Relaxed structures from a DFT study of gaseous WOF4(OMe2); name: (dimethyl ether)tetrafluorooxotungsten

They can include metastable forms and fragments. An ion may have rearranged or come apart. Learned potentials proposed many of the starting structures.

The neutral form of WOF4(OMe2) (2 C, 4 F, 6 H, 2 O and 1 W atoms, singlet), relaxed in ωB97X-D3(BJ):
15
pbc="F F F"
W 1.384 0.74 -0.98
O 2.654 1.515 -1.743
F 0.166 0.613 -2.384
F 0.41 2.21 -0.366
F 1.85 -1.042 -1.26
F 2.075 0.572 0.747
C -1.69 0.254 0.124
O -0.398 -0.357 0.071
C -0.153 -1.259 1.154
H -1.769 0.904 1.01
H -2.462 -0.531 0.158
H -1.81 0.851 -0.787
H 0.817 -1.735 0.973
H -0.128 -0.711 2.109
H -0.945 -2.025 1.175

The cation of WOF4(OMe2) (2 C, 4 F, 6 H, 2 O and 1 W atoms, charge +1, doublet), relaxed in ωB97X-D3(BJ):
15
pbc="F F F"
W 1.904 1.572 -1.119
O 2.613 2.204 0.242
F 1.244 -0.106 -0.545
F 3.214 0.615 -1.969
F 0.089 2.023 -0.974
F 2.032 2.883 -2.387
C -1.911 -0.05 0.465
O -1.009 -0.696 1.324
C -0.585 -2.016 1.072
H -1.305 0.741 -0.04
H -2.62 0.498 1.116
H -2.382 -0.736 -0.249
H 0.427 -1.892 0.621
H -0.447 -2.496 2.055
H -1.262 -2.545 0.388

The anion of WOF4(OMe2) (2 C, 4 F, 6 H, 2 O and 1 W atoms, charge -1, doublet), relaxed in ωB97X-D3(BJ):
15
pbc="F F F"
W 1.458 0.785 -1.007
O 2.75 1.591 -1.746
F 0.128 0.634 -2.428
F 0.337 2.223 -0.302
F 1.875 -1.103 -1.27
F 2.053 0.515 0.835
C -1.69 0.235 0.109
O -0.457 -0.452 0.02
C -0.173 -1.261 1.145
H -1.691 0.933 0.964
H -2.519 -0.491 0.215
H -1.803 0.807 -0.82
H 0.788 -1.751 0.95
H -0.085 -0.647 2.059
H -0.971 -2.018 1.276

The neutral form of WF4(OMe2) (2 C, 4 F, 6 H, 1 O and 1 W atoms, triplet), relaxed in ωB97X-D3(BJ):
14
pbc="F F F"
W -1.087 0.996 1.009
F 0.371 1.477 2.099
F -1.55 2.015 -0.506
F -2.424 1.76 2.152
F -1.716 -0.779 1.111
C 1.373 -0.803 0.324
O 0.466 0.111 -0.31
C 0.023 -0.351 -1.595
H 2.233 -0.977 -0.34
H 0.859 -1.753 0.541
H 1.71 -0.329 1.254
H -0.561 -1.278 -1.479
H -0.598 0.443 -2.025
H 0.901 -0.531 -2.234

The cation of WF4(OMe2) (2 C, 4 F, 6 H, 1 O and 1 W atoms, charge +1, doublet), relaxed in ωB97X-D3(BJ):
14
pbc="F F F"
W -0.954 0.863 1.207
F -0.355 -0.343 2.434
F -0.013 2.294 0.643
F -1.884 1.87 2.427
F -2.447 0.196 0.406
C 1.456 -0.777 0.073
O 0.115 -0.248 -0.187
C -0.237 -0.277 -1.608
H 2.189 -0.118 -0.412
H 1.503 -1.796 -0.334
H 1.6 -0.799 1.159
H -0.134 -1.312 -1.962
H -1.279 0.049 -1.699
H 0.44 0.399 -2.147

The anion of WF4(OMe2) (2 C, 4 F, 6 H, 1 O and 1 W atoms, charge -1, doublet), relaxed in ωB97X-D3(BJ):
14
pbc="F F F"
W -2.349 0.443 -0.94
F -3.126 2.119 -1.414
F -1.045 0.481 -2.325
F -1.566 -1.239 -0.461
F -3.633 0.389 0.459
C 0.95 -0.188 1.635
O 2.089 -0.361 0.815
C 1.747 -0.316 -0.56
H 0.194 -0.973 1.452
H 0.461 0.787 1.448
H 1.288 -0.232 2.682
H 1.304 0.658 -0.837
H 2.674 -0.472 -1.133
H 1.01 -1.096 -0.822

The neutral form of WOF3(OMe2) (2 C, 3 F, 6 H, 2 O and 1 W atoms, doublet), relaxed in ωB97X-D3(BJ):
14
pbc="F F F"
W 1.342 0.379 -1.083
O 0.544 1.815 -1.444
F 2.427 0.399 0.484
F 2.914 0.458 -2.129
F 0.798 -1.153 -2.076
C -0.296 0.36 1.566
O -0.16 -0.332 0.308
C -1.425 -0.789 -0.213
H -0.881 1.28 1.414
H 0.714 0.597 1.914
H -0.802 -0.306 2.28
H -1.902 -1.432 0.541
H -1.212 -1.358 -1.123
H -2.062 0.081 -0.438

The cation of WOF3(OMe2) (2 C, 3 F, 6 H, 2 O and 1 W atoms, charge +1, singlet), relaxed in ωB97X-D3(BJ):
14
pbc="F F F"
W 1.502 -0.162 -0.929
O 1.012 0.645 -2.29
F 2.182 1.015 0.294
F 3.146 -0.788 -1.362
F 0.757 -1.835 -0.964
C -0.319 0.291 1.614
O -0.242 0.256 0.15
C -1.534 -0.043 -0.48
H -1.085 1.029 1.886
H 0.659 0.61 1.991
H -0.587 -0.712 1.977
H -1.795 -1.09 -0.273
H -1.422 0.134 -1.556
H -2.273 0.649 -0.057

The anion of WOF3(OMe2) (2 C, 3 F, 6 H, 2 O and 1 W atoms, charge -1, triplet), relaxed in ωB97X-D3(BJ):
14
pbc="F F F"
W 1.49 0.23 -0.76
O 0.608 1.55 -1.366
F 2.55 0.911 0.728
F 3.229 0.051 -1.608
F 1.01 -1.288 -1.867
C 0.167 -0.223 1.885
O 0.414 -0.691 0.586
C -2.44 -0.058 -1.074
H -0.67 0.505 1.889
H 1.051 0.271 2.327
H -0.122 -1.072 2.534
H -3.485 -0.363 -1.173
H -1.706 -0.703 -0.583
H -2.095 0.879 -1.518
